Relaxed point defects in ScTeCo (F-43m)

Each is one defect in a periodic cell, named by the atoms that it adds and removes. Nearby atoms may have rearranged, and its site needn't be the most stable one. Unless it was free, the lattice is the bulk crystal's, which may come from another functional.

One interstitial H atom (Co4HSc4Te4, net moment 1 μB), relaxed in r2SCAN with the lattice free:
13
Lattice="0 0 -5.9761 6.1408 0.1867 0 5.954 -5.9542 -5.9761" pbc="T T T"
Te 5.969 -5.888 -9
Sc 9.04 -5.791 -9
Co 4.479 -4.398 -7.537
Sc 6.015 -5.934 -5.969
Te 9.177 -5.654 -6.031
Te 5.921 -2.955 -6.031
Sc 2.943 -2.862 -5.969
H 1.502 -1.421 -5.879
Co 7.549 -4.304 -4.502
Co 4.572 -1.327 -4.502
Te 2.989 -2.907 -3.024
Sc 6.059 -2.818 -3.024
Co 1.502 -1.421 -1.5
